Relaxed structures: Sr3Al2In4

In Sr3Al2In4, every Sr atom was replaced by Ca, Ba or La. Each began in the structure of Sr3Al2In4, and the atoms and the lattice relaxed within its symmetry.

Sr3Al2In4 (C2/m), relaxed in HSEsol:
{"group": "C2/m", "cell": {"a": 11.699, "b": 4.848, "c": 9.368, "beta": 107.46}, "sites": [["Al", "4i", 0.1643, 0.5, 0.3254], ["In", "4i", 0.0983, 0, 0.425], ["In", "4i", 0.22, 0.5, 0.0609], ["Sr", "2a", 0, 0, 0], ["Sr", "4i", 0.1375, 0.5, 0.681]]}

Ca3Al2In4 (C2/m), unstable to distortion according to a learned potential, relaxed in r2SCAN (doubtful: this method may have relaxed the cell to another structure than the given one):
{"group": "C2/m", "cell": {"a": 11.363, "b": 4.783, "c": 9.199, "beta": 110.84}, "sites": [["Al", "4i", 0.1493, 0.5, 0.3115], ["Ca", "2a", 0, 0, 0], ["Ca", "4i", 0.1461, 0.5, 0.6775], ["In", "4i", 0.0929, 0, 0.4202], ["In", "4i", 0.209, 0.5, 0.0503]]}

Ca3Al2In4 (C2/m), unstable to distortion according to a learned potential, relaxed in HSEsol (doubtful: this method may have relaxed the cell to another structure than the given one):
{"group": "C2/m", "cell": {"a": 11.231, "b": 4.763, "c": 9.119, "beta": 111.63}, "sites": [["Al", "4i", 0.1461, 0.5, 0.3093], ["Ca", "2a", 0, 0, 0], ["Ca", "4i", 0.1487, 0.5, 0.6757], ["In", "4i", 0.0901, 0, 0.4178], ["In", "4i", 0.2103, 0.5, 0.0508]]}

Ca3Al2In4 (C2/m), unstable to distortion according to a learned potential, relaxed in HSE06 (doubtful: this method may have relaxed the cell to another structure than the given one):
{"group": "C2/m", "cell": {"a": 11.375, "b": 4.806, "c": 9.227, "beta": 110.99}, "sites": [["Al", "4i", 0.1503, 0.5, 0.3129], ["Ca", "2a", 0, 0, 0], ["Ca", "4i", 0.1459, 0.5, 0.677], ["In", "4i", 0.0919, 0, 0.4188], ["In", "4i", 0.2119, 0.5, 0.053]]}

Ba3Al2In4 (C2/m), relaxed in HSEsol:
{"group": "C2/m", "cell": {"a": 12.146, "b": 4.985, "c": 9.6, "beta": 105.12}, "sites": [["Al", "4i", 0.1714, 0.5, 0.3303], ["Ba", "2a", 0, 0, 0], ["Ba", "4i", 0.1326, 0.5, 0.6807], ["In", "4i", 0.1042, 0, 0.4283], ["In", "4i", 0.2216, 0.5, 0.063]]}

Ba3Al2In4 (C2/m), relaxed in HSE06:
{"group": "C2/m", "cell": {"a": 12.325, "b": 5.035, "c": 9.732, "beta": 104.96}, "sites": [["Al", "4i", 0.172, 0.5, 0.3301], ["Ba", "2a", 0, 0, 0], ["Ba", "4i", 0.1317, 0.5, 0.6812], ["In", "4i", 0.106, 0, 0.4288], ["In", "4i", 0.2212, 0.5, 0.063]]}

La3Al2In4 (C2/m), relaxed in r2SCAN:
{"group": "C2/m", "cell": {"a": 11.62, "b": 4.843, "c": 9.266, "beta": 111.16}, "sites": [["Al", "4i", 0.1038, 0.5, 0.2744], ["In", "4i", 0.0661, 0, 0.3948], ["In", "4i", 0.2046, 0.5, 0.0454], ["La", "2a", 0, 0, 0], ["La", "4i", 0.1672, 0.5, 0.6662]]}

La3Al2In4 (C2/m), relaxed in HSEsol:
{"group": "C2/m", "cell": {"a": 11.446, "b": 4.804, "c": 9.168, "beta": 111.93}, "sites": [["Al", "4i", 0.1022, 0.5, 0.2731], ["In", "4i", 0.0666, 0, 0.3962], ["In", "4i", 0.2042, 0.5, 0.0441], ["La", "2a", 0, 0, 0], ["La", "4i", 0.1677, 0.5, 0.6663]]}

La3Al2In4 (C2/m), relaxed in HSE06:
{"group": "C2/m", "cell": {"a": 11.576, "b": 4.845, "c": 9.254, "beta": 111.68}, "sites": [["Al", "4i", 0.1008, 0.5, 0.2722], ["In", "4i", 0.0663, 0, 0.3957], ["In", "4i", 0.2041, 0.5, 0.0445], ["La", "2a", 0, 0, 0], ["La", "4i", 0.1681, 0.5, 0.6659]]}

Ba3Al2In4 (C2/m), held on the lattice of Sr3Al2In4, relaxed in PBEsol:
{"group": "C2/m", "cell": {"a": 11.675, "b": 4.864, "c": 9.355, "beta": 108.37}, "sites": [["Al", "4i", 0.1661, 0.5, 0.3258], ["Ba", "2a", 0, 0, 0], ["Ba", "4i", 0.1343, 0.5, 0.6775], ["In", "4i", 0.0989, 0, 0.4203], ["In", "4i", 0.2224, 0.5, 0.0644]]}

Ba3Al2In4 (C2/m), held on the lattice of Sr3Al2In4, relaxed in r2SCAN:
{"group": "C2/m", "cell": {"a": 11.852, "b": 4.882, "c": 9.479, "beta": 106.94}, "sites": [["Al", "4i", 0.169, 0.5, 0.3267], ["Ba", "2a", 0, 0, 0], ["Ba", "4i", 0.131, 0.5, 0.6807], ["In", "4i", 0.1034, 0, 0.4244], ["In", "4i", 0.2215, 0.5, 0.0637]]}

Ba3Al2In4 (C2/m), held on the lattice of Sr3Al2In4, relaxed in HSEsol:
{"group": "C2/m", "cell": {"a": 11.697, "b": 4.85, "c": 9.367, "beta": 107.44}, "sites": [["Al", "4i", 0.167, 0.5, 0.3263], ["Ba", "2a", 0, 0, 0], ["Ba", "4i", 0.1345, 0.5, 0.6779], ["In", "4i", 0.1, 0, 0.4231], ["In", "4i", 0.2224, 0.5, 0.0634]]}

Ba3Al2In4 (C2/m), held on the lattice of Sr3Al2In4, relaxed in HSE06:
{"group": "C2/m", "cell": {"a": 11.845, "b": 4.897, "c": 9.488, "beta": 107.13}, "sites": [["Al", "4i", 0.1677, 0.5, 0.3266], ["Ba", "2a", 0, 0, 0], ["Ba", "4i", 0.1337, 0.5, 0.6788], ["In", "4i", 0.1016, 0, 0.4241], ["In", "4i", 0.222, 0.5, 0.0634]]}
